Relaxed structures: Pm-3m KZnF3(100) on P4mm BaTiO3(100)

1 cell of KZnF3(100) on 1 of BaTiO3(100), with [001] along [010]; the film is strained by +0.1% and −1.4% in the plane and +0.8% along its normal. The learned potential PET-MAD placed the film on the substrate, for up to three pairs of terminations. DFT then relaxed up to 6 Å on each side of the interface, with the rest of the substrate held and the rest of the film rigid, and the same atoms of each slab alone.

The interface (5 Ba, 15 F, 5 K, 15 O, 5 Ti and 5 Zn atoms), relaxed in r2SCAN+rVV10:
50
Lattice="3.9762 0 0 0 4.0379 0 0 0 51.2" pbc="T T F"
O 0.096 1.929 6.536
O 2.035 3.887 6.558
Ti 1.912 2.096 6.669
Ba 3.957 0.009 8.469
O 2.011 1.966 8.549
O 0.048 1.962 10.536
O 2.007 3.935 10.539
Ti 1.919 2.101 10.554
Ba 0 0.013 12.522
O 1.988 1.974 12.522
O 0 1.974 14.51
Ti 1.988 2.087 14.51
O 1.988 3.953 14.51
Ba 0 0.013 16.498
O 1.988 1.974 16.498
O 0 1.974 18.486
Ti 1.988 2.087 18.486
O 1.988 3.953 18.486
Ba 0.003 0.012 20.462
O 1.987 1.972 20.468
O 3.971 1.975 22.468
Ti 1.998 2.085 22.47
O 1.987 3.954 22.47
Ba 0.003 0.001 24.425
O 1.987 1.974 24.406
Zn 1.99 1.998 26.389
F 0.002 2 26.529
F 1.989 4.015 26.518
F 1.99 1.995 28.454
K 0.004 4.009 28.52
F 0.003 1.994 30.49
Zn 1.991 1.994 30.476
F 1.991 4.013 30.491
F 1.992 1.994 32.503
K 0.004 4.013 32.503
F 0.004 1.994 34.535
Zn 1.992 1.994 34.535
F 1.992 4.013 34.535
F 1.992 1.994 36.568
K 0.004 4.013 36.568
F 0.004 1.994 38.6
Zn 1.992 1.994 38.6
F 1.992 4.013 38.6
F 1.991 1.992 40.626
K 0.002 4.008 40.593
F 0.002 1.991 42.624
F 1.989 4.011 42.626
Zn 1.989 1.993 42.665
K 0.001 4.01 44.512
F 1.987 1.992 44.669

The strained slab of Pm-3m KZnF3(100) alone (15 F, 5 K and 5 Zn atoms), relaxed in r2SCAN+rVV10:
25
Lattice="3.9762 0 0 0 4.0379 0 0 0 32" pbc="T T F"
F 0.004 1.992 6.844
F 1.992 4.011 6.891
Zn 1.992 1.992 6.953
F 1.993 1.992 8.94
K 0.005 4.01 8.877
F 0.006 1.993 10.951
Zn 1.994 1.992 10.966
F 1.994 4.011 10.953
F 1.996 1.992 12.983
K 0.008 4.011 12.983
F 0.008 1.992 15.015
Zn 1.996 1.992 15.015
F 1.996 4.011 15.015
F 1.996 1.992 17.048
K 0.008 4.011 17.048
F 0.008 1.992 19.08
Zn 1.996 1.992 19.08
F 1.996 4.011 19.08
F 1.995 1.991 21.106
K 0.006 4.007 21.073
F 0.006 1.989 23.104
Zn 1.993 1.992 23.145
F 1.993 4.01 23.106
K 0.005 4.009 24.992
F 1.991 1.991 25.149

The interface (5 Ba, 15 F, 5 K, 15 O, 5 Ti and 5 Zn atoms), relaxed in r2SCAN+rVV10:
50
Lattice="3.9762 0 0 0 4.0379 0 0 0 51.2" pbc="T T F"
O 1.981 1.968 6.531
Ba 0.01 0.02 6.576
O 3.968 1.98 8.442
Ti 2.004 2.074 8.424
O 1.986 3.969 8.434
Ba 0.004 0.014 10.481
O 1.986 1.972 10.471
O 0 1.974 12.442
Ti 1.988 2.087 12.442
O 1.988 3.953 12.442
Ba 0 0.013 14.43
O 1.988 1.974 14.43
O 0 1.974 16.418
Ti 1.988 2.087 16.418
O 1.988 3.953 16.418
Ba 0 0.013 18.406
O 1.988 1.974 18.406
O 0.041 1.973 20.392
Ti 1.926 2.098 20.384
O 2.001 3.944 20.39
Ba 3.954 0.016 22.419
O 2.011 1.968 22.382
Ti 1.907 2.105 24.307
O 0.07 1.955 24.368
O 2.014 3.917 24.365
F 2.037 1.94 26.351
K 0.006 4.009 26.391
F 0.027 1.974 28.394
Zn 2.015 1.97 28.39
F 2.012 3.988 28.398
F 2.017 1.967 30.413
K 0.027 3.987 30.417
F 0.029 1.968 32.435
Zn 2.017 1.968 32.435
F 2.017 3.987 32.435
F 2.017 1.968 34.468
K 0.029 3.987 34.468
F 0.029 1.968 36.5
Zn 2.017 1.968 36.5
F 2.017 3.987 36.5
F 2.017 1.968 38.532
K 0.029 3.987 38.532
F 0.025 1.967 40.559
Zn 2.014 1.97 40.552
F 2.013 3.988 40.556
F 2.014 1.967 42.577
K 0.024 3.986 42.64
Zn 2.01 1.97 44.57
F 2.01 3.989 44.621
F 0.021 1.967 44.662

The strained slab of Pm-3m KZnF3(100) alone (15 F, 5 K and 5 Zn atoms), relaxed in r2SCAN+rVV10:
25
Lattice="3.9762 0 0 0 4.0379 0 0 0 32" pbc="T T F"
F 2.014 1.968 6.852
K 0.027 3.986 7.011
F 0.027 1.966 8.898
Zn 2.015 1.969 8.854
F 2.015 3.988 8.896
F 2.017 1.968 10.896
K 0.03 3.987 10.928
F 0.03 1.97 12.921
Zn 2.018 1.97 12.921
F 2.018 3.989 12.921
F 2.018 1.97 14.954
K 0.03 3.989 14.954
F 0.03 1.97 16.986
Zn 2.018 1.97 16.986
F 2.018 3.989 16.986
F 2.018 1.97 19.018
K 0.03 3.989 19.018
F 0.027 1.969 21.045
Zn 2.015 1.971 21.038
F 2.015 3.99 21.042
F 2.015 1.969 23.063
K 0.026 3.988 23.126
F 0.023 1.969 25.148
Zn 2.011 1.972 25.056
F 2.011 3.991 25.108

The interface (5 Ba, 15 F, 5 K, 15 O, 5 Ti and 5 Zn atoms), relaxed in r2SCAN+rVV10:
50
Lattice="3.9762 0 0 0 4.0379 0 0 0 51.84" pbc="T T F"
Ba 0.01 0.02 6.848
O 1.981 1.968 6.803
O 3.968 1.98 8.714
Ti 2.004 2.074 8.696
O 1.986 3.969 8.706
O 1.986 1.972 10.743
Ba 0.004 0.014 10.754
O 0 1.974 12.714
Ti 1.988 2.087 12.714
O 1.988 3.953 12.714
Ba 0 0.013 14.702
O 1.988 1.974 14.702
O 0 1.974 16.69
Ti 1.988 2.087 16.69
O 1.988 3.953 16.69
Ba 0 0.013 18.678
O 1.988 1.974 18.678
O 0.04 1.971 20.659
Ti 1.926 2.096 20.654
O 2 3.944 20.67
O 2.019 1.979 22.654
Ba 3.942 4.037 22.709
O 0.095 1.978 24.54
Ti 1.853 2.044 24.564
O 2.044 3.969 24.72
F 2.125 1.968 26.61
Zn 2.211 3.996 26.785
F 0.198 3.988 27.031
K 0.201 1.973 28.834
F 2.187 3.992 28.816
F 2.186 1.974 30.835
Zn 2.187 3.992 30.839
F 0.199 3.992 30.853
K 0.198 1.973 32.862
F 2.186 3.992 32.862
F 2.186 1.973 34.895
F 0.198 3.992 34.895
Zn 2.186 3.992 34.895
K 0.198 1.973 36.927
F 2.186 3.992 36.927
F 2.186 1.973 38.959
F 0.198 3.992 38.959
Zn 2.186 3.992 38.959
K 0.196 1.969 40.952
F 2.185 3.991 40.985
F 2.183 1.972 42.985
F 0.196 3.989 42.983
Zn 2.183 3.991 43.025
K 0.195 1.971 44.871
F 2.181 3.99 45.029
